Relaxed structures: Im-3m W(111) on Fd-3m Si(111)

3 cells of W(111) on 4 of Si(111), with [11-2] along [10-1]; the film is strained by −0.7% and −0.7% in the plane and +0.8% along its normal. The learned potential PET-MAD placed the film on the substrate, for up to three pairs of terminations. DFT then relaxed up to 6 Å on each side of the interface, with the rest of the substrate held and the rest of the film rigid, and the same atoms of each slab alone.

The interface (H4Si64W39), relaxed in r2SCAN+rVV10:
107
Lattice="7.6806 0 0 -3.8403 6.6516 0 0 0 50.4" pbc="T T F"
H 0.012 0.006 7.136
H 3.852 0.006 7.136
H -1.909 3.332 7.136
H 1.932 3.332 7.136
Si 0.009 0.004 8.63
Si 3.849 0.004 8.63
Si -1.912 3.33 8.63
Si 1.929 3.33 8.63
Si 1.928 1.111 9.386
Si 5.768 1.111 9.386
Si 0.008 4.437 9.386
Si 3.848 4.437 9.386
Si 1.929 1.112 11.735
Si 5.77 1.112 11.735
Si 0.009 4.438 11.735
Si 3.85 4.438 11.735
Si 0.01 2.22 12.515
Si 3.85 2.22 12.515
Si -1.911 5.546 12.515
Si 1.93 5.546 12.515
Si 0 2.217 14.862
Si 3.84 2.217 14.862
Si -1.92 5.543 14.862
Si 1.92 5.543 14.862
Si 0 0 15.645
Si 3.84 0 15.645
Si -1.92 3.326 15.645
Si 1.92 3.326 15.645
Si 0 0 17.997
Si 3.84 0 17.997
Si -1.92 3.326 17.997
Si 1.92 3.326 17.997
Si 1.92 1.109 18.781
Si 5.76 1.109 18.781
Si 0 4.434 18.781
Si 3.84 4.434 18.781
Si 1.92 1.109 21.133
Si 5.76 1.109 21.133
Si 0 4.434 21.133
Si 3.84 4.434 21.133
Si 0 2.217 21.917
Si 3.84 2.217 21.917
Si -1.92 5.543 21.917
Si 1.92 5.543 21.917
Si 0 2.217 24.268
Si 3.84 2.217 24.268
Si -1.92 5.543 24.268
Si 1.92 5.543 24.268
Si 0 0 25.052
Si 3.84 0 25.052
Si -1.92 3.326 25.052
Si 1.92 3.326 25.052
Si -0.011 0.027 27.384
Si 1.837 3.304 27.435
Si -1.861 3.359 27.383
Si 0.034 6.607 27.429
Si 3.826 4.417 27.981
Si 1.947 1.057 28.155
Si 5.765 1.164 28.169
Si -0.035 4.444 28.424
Si 3.718 4.46 30.244
Si 2.254 1.04 30.481
Si 6.103 1.209 30.489
Si -0.211 4.444 30.913
Si 1.859 3.216 31.206
Si 1.861 5.671 31.191
Si 4.822 2.38 31.955
Si -2.851 6.506 31.953
W 3.666 0.004 32.424
W -0.174 2.232 32.433
W 3.64 4.444 32.63
W -1.412 4.448 33.386
W 6.226 0.046 33.489
W 2.389 2.193 33.495
W 1.121 0.009 34.431
W 4.961 2.226 34.431
W 1.109 4.443 34.365
W 3.686 0 35.266
W -0.152 2.24 35.266
W 3.673 4.444 35.315
W 6.24 0.016 36.213
W 2.4 2.219 36.217
W -1.439 4.443 36.19
W 1.125 0.011 37.112
W 4.966 2.225 37.112
W 1.118 4.446 37.083
W 3.683 0.009 38.037
W -0.158 2.226 38.037
W 3.683 4.443 38.037
W 6.243 0.008 38.962
W 2.403 2.226 38.962
W -1.437 4.443 38.962
W 1.124 0.008 39.879
W 4.964 2.225 39.879
W 1.124 4.442 39.879
W 3.684 0.007 40.802
W -0.156 2.225 40.802
W 3.684 4.442 40.802
W 6.245 0.006 41.768
W 2.405 2.223 41.768
W -1.436 4.44 41.768
W 1.126 0.007 42.57
W 4.966 2.224 42.57
W 1.126 4.441 42.57
W 3.683 0.008 43.308
W -0.157 2.225 43.308
W 3.683 4.442 43.308

The strained slab of Im-3m W(111) alone (W39), relaxed in r2SCAN+rVV10:
39
Lattice="7.6806 0 0 -3.8403 6.6516 0 0 0 24" pbc="T T F"
W 3.702 0.007 6.733
W -0.138 2.224 6.733
W 3.702 4.441 6.733
W 6.264 0.009 7.474
W 2.423 2.226 7.474
W -1.417 4.443 7.474
W 1.144 0.01 8.209
W 4.984 2.227 8.209
W 1.144 4.444 8.209
W 3.701 0.006 9.238
W -0.139 2.223 9.238
W 3.701 4.44 9.238
W 6.262 0.007 10.133
W 2.422 2.224 10.133
W -1.419 4.441 10.133
W 1.142 0.007 11.057
W 4.982 2.224 11.057
W 1.142 4.441 11.057
W 3.701 0.005 11.996
W -0.14 2.222 11.996
W 3.701 4.439 11.996
W 6.261 0.005 12.921
W 2.421 2.222 12.921
W -1.419 4.439 12.921
W 1.142 0.004 13.838
W 4.982 2.222 13.838
W 1.142 4.439 13.838
W 3.702 0.004 14.761
W -0.138 2.221 14.761
W 3.702 4.438 14.761
W 6.263 0.002 15.727
W 2.423 2.219 15.727
W -1.418 4.436 15.727
W 1.144 0.003 16.529
W 4.984 2.22 16.529
W 1.144 4.438 16.529
W 3.701 0.004 17.267
W -0.139 2.221 17.267
W 3.701 4.438 17.267
